Relaxed point defects in Cs2Pb2Se3 (I213)

Each is one defect in a periodic cell, named by the atoms that it adds and removes. Nearby atoms may have rearranged, and its site needn't be the most stable one. Unless it was free, the lattice is the bulk crystal's, which may come from another functional.

One Se vacancy (Cs20Pb20Se29), relaxed in r2SCAN+rVV10:
69
Lattice="-10.8349 0 10.8349 10.8349 10.8349 0 -37.922 -5.4174 5.4174" pbc="T T T"
Pb -0.143 0.035 0.041
Cs -8.526 2.573 2.206
Cs -2.513 3.236 2.282
Se 0.527 5.551 2.548
Se -11.531 0.166 2.582
Se -10.509 5.434 2.792
Cs 2.255 8.662 2.841
Cs -2.432 7.85 2.973
Cs -19.268 -2.514 3.139
Se -5.372 7.932 4.978
Se -8.11 0.672 5.231
Pb -10.85 0.182 5.281
Pb 0.135 5.603 5.288
Se -27.212 -3.077 5.426
Se -18.824 0.435 5.38
Pb -21.827 5.183 5.426
Pb -16.127 -0.175 5.491
Se -24.56 4.73 5.473
Pb -5.204 5.229 5.541
Pb -32.494 -0.285 5.559
Pb -21.533 -0.108 5.61
Se -2.469 4.712 5.587
Pb -10.814 5.303 5.555
Se -29.795 0.333 5.661
Se -13.53 4.775 5.677
Pb -27.113 -0.322 5.791
Se -0.183 8.32 5.857
Se -10.62 8.001 6.117
Se -32.466 -2.999 6.163
Pb -16.145 5.205 6.487
Cs -35.664 -3.041 7.828
Cs -13.594 7.972 7.869
Cs -7.609 8.314 7.911
Cs -2.963 7.605 7.978
Cs -29.534 -2.56 8.133
Se -27.905 5.482 8.146
Se -15.611 -0.147 8.219
Se -5.849 5.216 8.244
Cs -18.684 2.496 8.255
Cs -7.777 2.251 8.444
Se -26.572 -0.104 8.499
Cs -29.613 2.312 8.62
Cs -13.687 2.804 8.565
Cs -24.979 3.125 8.632
Pb -16.17 5.629 9.913
Se -21.721 3.029 10.111
Se -32.807 2.53 10.303
Se -10.715 2.74 10.305
Se -19.13 -0.303 10.595
Pb -21.826 0.306 10.7
Pb -10.851 5.479 10.659
Pb -16.418 0.318 10.818
Pb -32.559 5.253 10.815
Se -13.573 6.022 10.771
Pb -27.382 5.532 10.879
Pb -21.949 5.662 10.935
Se -29.973 -0.577 10.983
Se -16.412 3.084 11.036
Se -24.686 6.164 11.019
Pb -32.699 -0.131 11.085
Pb -27.277 0.073 11.161
Se -27.321 2.824 11.511
Cs -35.068 3.046 13.168
Cs -30.33 2.328 13.31
Cs -24.269 3.202 13.312
Se -32.085 5.381 13.541
Se -33.232 0.002 13.814
Cs -40.85 -2.595 14.069
Cs -35.046 -3.111 14.227
